Relaxed surfaces of RhGe (Pnma)

Miller indices refer to the conventional cell with roughly a = 5.7 Å, b = 3.2 Å, c = 6.5 Å. A slab's termination, or an adsorbate's site, needn't be the most stable one. Unless it was free, the lattice is the bulk crystal's, which may come from another functional.

A (011) slab with N added as an adsorbate (Ge12NRh12), relaxed in r2SCAN with the first 14 atoms held:
25
Lattice="5.6525 0 0 0 7.227 0 0 0 22.131" pbc="T T F"
Ge 3.891 0.935 6.164
Ge 4.588 4.549 6.164
Rh 0.024 2.467 6.778
Rh 2.802 6.08 6.778
Rh 2.905 2.996 7.004
Rh 5.574 6.61 7.004
Ge 1.685 0.912 7.724
Ge 1.141 4.525 7.724
Ge 4.547 2.854 8.898
Ge 3.932 6.467 8.898
Rh 0.016 0.79 9.734
Rh 2.81 4.404 9.734
Rh 2.842 1.284 9.897
Rh 5.637 4.897 9.897
Ge 1.119 2.842 10.761
Ge 1.704 6.458 10.751
Ge 4.568 1.248 11.834
Ge 3.879 4.866 11.922
Rh 0.006 6.368 12.59
Rh 2.684 2.651 12.698
Rh 5.54 3.345 12.792
Rh 2.796 7 12.867
Ge 1.699 4.844 13.515
N 1.864 1.24 13.708
Ge 0.09 1.221 14.249

A (011) slab with O added as an adsorbate (Ge12ORh12), relaxed in r2SCAN with the first 14 atoms held:
25
Lattice="5.6525 0 0 0 7.227 0 0 0 22.131" pbc="T T F"
Ge 3.891 0.935 6.164
Ge 4.588 4.549 6.164
Rh 0.024 2.467 6.778
Rh 2.802 6.08 6.778
Rh 2.905 2.996 7.004
Rh 5.574 6.61 7.004
Ge 1.685 0.912 7.724
Ge 1.141 4.525 7.724
Ge 4.547 2.854 8.898
Ge 3.932 6.467 8.898
Rh 0.016 0.79 9.734
Rh 2.81 4.404 9.734
Rh 2.842 1.284 9.897
Rh 5.637 4.897 9.897
Ge 1.117 2.845 10.722
Ge 1.733 6.454 10.682
Ge 3.948 4.979 11.824
Ge 4.538 1.415 11.895
Rh 0.074 6.573 12.506
Rh 2.747 2.951 12.619
Rh 5.649 3.397 12.775
Rh 2.841 7.024 12.752
Ge 1.123 1.358 13.521
Ge 2.134 4.98 13.904
O 0.345 5.165 14.041
